Relaxed structures: MnPdO4

In MnPdO4, one Mn atom in 6 was replaced by Cr or W. All runs used one cell of 36 atoms, in which the atoms and the lattice relaxed.

MnPdO4 (P-1), spin-polarized, relaxed in r2SCAN:
{"group": "P-1", "cell": {"a": 4.365, "b": 5.412, "c": 5.43, "alpha": 113.4, "beta": 90.0, "gamma": 90.0}, "sites": [["Mn", "1a", 0, 0, 0], ["Mn", "1e", 0.5, 0.5, 0], ["O", "2i", 0.2185, 0.8438, 0.6805], ["O", "2i", 0.2269, 0.3223, 0.1538], ["O", "2i", 0.273, 0.8222, 0.1539], ["O", "2i", 0.2818, 0.3439, 0.6804], ["Pd", "1f", 0.5, 0, 0.5], ["Pd", "1g", 0, 0.5, 0.5]]}

MnPdO4 (P-1), spin-polarized, relaxed in PBEsol:
{"group": "P-1", "cell": {"a": 4.313, "b": 5.412, "c": 5.436, "alpha": 113.75, "beta": 90.01, "gamma": 90.0}, "sites": [["Mn", "1a", 0, 0, 0], ["Mn", "1e", 0.5, 0.5, 0], ["O", "2i", 0.2246, 0.8416, 0.6843], ["O", "2i", 0.2302, 0.3211, 0.1537], ["O", "2i", 0.2699, 0.8211, 0.1536], ["O", "2i", 0.2752, 0.3414, 0.6844], ["Pd", "1f", 0.5, 0, 0.5], ["Pd", "1g", 0, 0.5, 0.5]]}

MnPdO4 (P-1), spin-polarized, relaxed in HISS:
{"group": "P-1", "cell": {"a": 4.416, "b": 5.291, "c": 5.294, "alpha": 112.2, "beta": 90.02, "gamma": 90.01}, "sites": [["Mn", "1a", 0, 0, 0], ["Mn", "1e", 0.5, 0.5, 0], ["O", "2i", 0.185, 0.1422, 0.3375], ["O", "2i", 0.2007, 0.665, 0.8559], ["O", "2i", 0.2992, 0.1648, 0.8557], ["O", "2i", 0.315, 0.6421, 0.3372], ["Pd", "1f", 0.5, 0, 0.5], ["Pd", "1g", 0, 0.5, 0.5]]}

MnPdO4 (P-1), spin-polarized, relaxed in HSE06:
{"group": "P-1", "cell": {"a": 4.488, "b": 5.273, "c": 5.279, "alpha": 111.66, "beta": 90.02, "gamma": 90.0}, "sites": [["Mn", "1a", 0, 0, 0], ["Mn", "1f", 0.5, 0, 0.5], ["O", "2i", 0.1658, 0.347, 0.1315], ["O", "2i", 0.1869, 0.8647, 0.6589], ["O", "2i", 0.3132, 0.8647, 0.1588], ["O", "2i", 0.3342, 0.3469, 0.6313], ["Pd", "1e", 0.5, 0.5, 0], ["Pd", "1g", 0, 0.5, 0.5]]}

Cr substituting for Mn in MnPdO4 (P-1), 1 in 6, spin-polarized, relaxed in r2SCAN:
36
Lattice="-2.0951 -4.3664 4.9997 -5.4248 4.3675 0.06 -3.3314 -4.3707 -4.9452" pbc="T T T"
O -7.318 -0.902 -4.153
O -3.173 -3.363 -3.307
O -5.786 -3.136 -3.202
Mn -4.367 -2.191 -2.437
Pd -7.092 0.005 -2.407
O -2.976 -1.222 -1.67
O -8.395 -1.235 -1.626
O -5.59 -5.372 -1.544
O -5.581 -0.987 -1.542
O -9.663 -3.161 -0.779
O -4.225 -3.171 -0.832
O -4.226 1.2 -0.839
O -6.84 -3.422 -0.706
O -6.838 0.945 -0.702
Pd -2.711 -2.187 0.031
Cr 0 0 0
Pd -2.712 2.184 0.03
Mn -5.431 -4.367 0.062
Pd -8.14 -2.183 0.083
Mn -5.42 -0.003 0.053
O -4.013 -5.314 0.816
O -4.012 -0.947 0.821
O -6.626 -1.198 0.947
O -1.189 -1.209 0.893
O -6.626 -5.57 0.954
O -5.271 -3.383 1.657
O -2.456 -3.135 1.74
O -5.261 1.002 1.659
O -7.875 -3.147 1.784
Pd -3.759 -4.375 2.521
Mn -1.048 -2.183 2.5
Pd -3.76 0.001 2.53
Mn -6.484 -2.178 2.551
O -5.065 -1.234 3.317
O -7.679 -1.007 3.422
O -3.533 -3.468 4.267

Cr substituting for Mn in MnPdO4 (P-1), 1 in 6, spin-polarized, relaxed in PBEsol:
36
Lattice="-2.1082 -4.3201 4.9854 -5.4382 4.3275 0.0741 -3.321 -4.3238 -4.9174" pbc="T T T"
O -7.347 -0.913 -4.108
O -3.177 -3.336 -3.315
O -5.76 -3.124 -3.185
Mn -4.383 -2.151 -2.415
Pd -7.099 0.009 -2.382
O -2.999 -1.193 -1.654
O -8.432 -1.194 -1.586
O -5.591 -5.325 -1.523
O -5.593 -0.985 -1.516
O -4.225 -3.153 -0.833
O -4.23 1.176 -0.831
O -6.821 -3.363 -0.692
O -9.682 -3.137 -0.746
O -6.826 0.967 -0.691
Pd -2.718 -2.161 0.035
Cr 0 0 0
Pd -2.719 2.164 0.037
Mn -5.433 -4.322 0.068
Pd -8.149 -2.156 0.107
Mn -5.434 0.006 0.074
O -4.042 -5.284 0.833
O -4.046 -0.954 0.834
O -1.186 -1.18 0.888
O -6.637 -5.492 0.973
O -6.642 -1.164 0.975
O -5.274 -3.331 1.658
O -2.435 -3.123 1.728
O -5.277 1.009 1.665
O -7.868 -3.124 1.796
Pd -3.769 -4.326 2.524
Mn -1.054 -2.16 2.493
Pd -3.773 0.004 2.53
Mn -6.484 -2.165 2.557
O -5.108 -1.192 3.327
O -7.69 -0.981 3.457
O -3.52 -3.403 4.25

Cr substituting for Mn in MnPdO4 (P-1), 1 in 6, spin-polarized, relaxed in HISS:
36
Lattice="-2.0023 -4.4074 4.9106 -5.2917 4.4072 0.0129 -3.2986 -4.4184 -4.9108" pbc="T T T"
O -7.101 -0.829 -4.201
O -3.2 -3.507 -3.233
O -5.795 -3.032 -3.149
Mn -4.288 -2.215 -2.444
Pd -6.945 0 -2.44
O -8.09 -1.394 -1.747
O -2.798 -1.383 -1.741
O -5.399 -5.315 -1.635
O -5.388 -0.888 -1.633
O -9.492 -3.104 -0.803
O -4.204 -3.095 -0.799
O -4.195 1.311 -0.807
O -6.802 -3.597 -0.698
O -6.795 0.814 -0.691
Mn -5.302 -4.413 0.01
Pd -7.944 -2.208 0.007
Pd -2.649 -2.211 0.006
Mn -5.291 -0.006 0.003
Cr 0 0 0
Pd -2.646 2.204 0.006
O -3.798 -5.233 0.704
O -3.791 -0.822 0.71
O -6.398 -5.73 0.82
O -6.389 -1.323 0.812
O -1.101 -1.314 0.816
O -5.204 -3.53 1.645
O -5.194 0.896 1.647
O -7.795 -3.035 1.754
O -2.503 -3.025 1.759
Pd -3.647 -4.418 2.452
Mn -6.305 -2.203 2.457
Mn -1.001 -2.204 2.455
Pd -3.647 0 2.462
O -4.798 -1.387 3.162
O -7.392 -0.912 3.245
O -3.492 -3.59 4.214

W substituting for Mn in MnPdO4 (P-1), 1 in 6, spin-polarized, relaxed in r2SCAN:
36
Lattice="-1.9865 -4.5762 4.9563 -5.3553 4.5855 -0.0241 -3.3536 -4.5727 -4.9771" pbc="T T T"
O -7.12 -0.771 -4.333
O -3.338 -3.692 -3.288
O -5.942 -3.036 -3.148
Mn -4.399 -2.235 -2.47
Pd -7.007 0.026 -2.468
O -8.119 -1.507 -1.861
O -2.798 -1.538 -1.859
O -5.379 -5.442 -1.722
O -5.379 -0.832 -1.691
O -9.645 -3.128 -0.827
O -4.349 -3.138 -0.813
O -4.326 1.442 -0.813
O -6.947 -3.835 -0.66
O -6.95 0.757 -0.651
Mn -5.355 -4.584 -0.039
Pd -7.98 -2.258 -0.027
Pd -2.716 -2.306 -0.018
Mn -5.34 0.021 -0.006
W 0 0 0
Pd -2.678 2.293 -0.012
O -3.745 -5.32 0.606
O -3.749 -0.729 0.615
O -6.369 -6.005 0.769
O -6.346 -1.425 0.768
O -1.05 -1.436 0.782
O -5.316 -3.731 1.646
O -5.317 0.878 1.677
O -2.576 -3.056 1.816
O -7.897 -3.026 1.814
Pd -3.689 -4.59 2.423
Mn -6.296 -2.328 2.426
Mn -0.993 -2.288 2.478
Pd -3.671 0.005 2.466
O -4.753 -1.527 3.103
O -7.358 -0.871 3.243
O -3.575 -3.792 4.288

W substituting for Mn in MnPdO4 (P-1), 1 in 6, spin-polarized, relaxed in PBEsol (doubtful):
36
Lattice="-2.0731 -4.4364 5.0022 -5.4463 4.4549 0.0416 -3.3395 -4.4307 -4.9567" pbc="T T T"
O -7.28 -0.862 -4.186
O -3.247 -3.464 -3.315
O -5.831 -3.116 -3.189
Mn -4.446 -2.144 -2.426
Pd -7.09 0.036 -2.394
O -8.346 -1.316 -1.688
O -2.947 -1.345 -1.747
O -5.54 -5.399 -1.591
O -5.57 -0.948 -1.552
O -4.298 -3.167 -0.842
O -9.687 -3.122 -0.776
O -4.282 1.277 -0.844
O -6.92 -3.586 -0.651
O -6.901 0.922 -0.665
Mn -5.423 -4.432 0.02
Pd -2.758 -2.237 0.016
W 0 0 0
Pd -2.723 2.227 0.021
Pd -8.101 -2.175 0.071
Mn -5.436 0.02 0.067
O -3.939 -0.826 0.738
O -3.958 -5.335 0.752
O -6.577 -5.689 0.931
O -1.172 -1.291 0.863
O -6.561 -1.245 0.929
O -5.289 -3.465 1.639
O -5.319 0.987 1.678
O -7.912 -3.068 1.834
O -2.513 -3.096 1.775
Pd -3.769 -4.449 2.481
Mn -6.413 -2.268 2.513
Mn -1.037 -2.218 2.501
Pd -3.76 0.009 2.522
O -5.028 -1.296 3.276
O -7.612 -0.948 3.402
O -3.579 -3.55 4.273
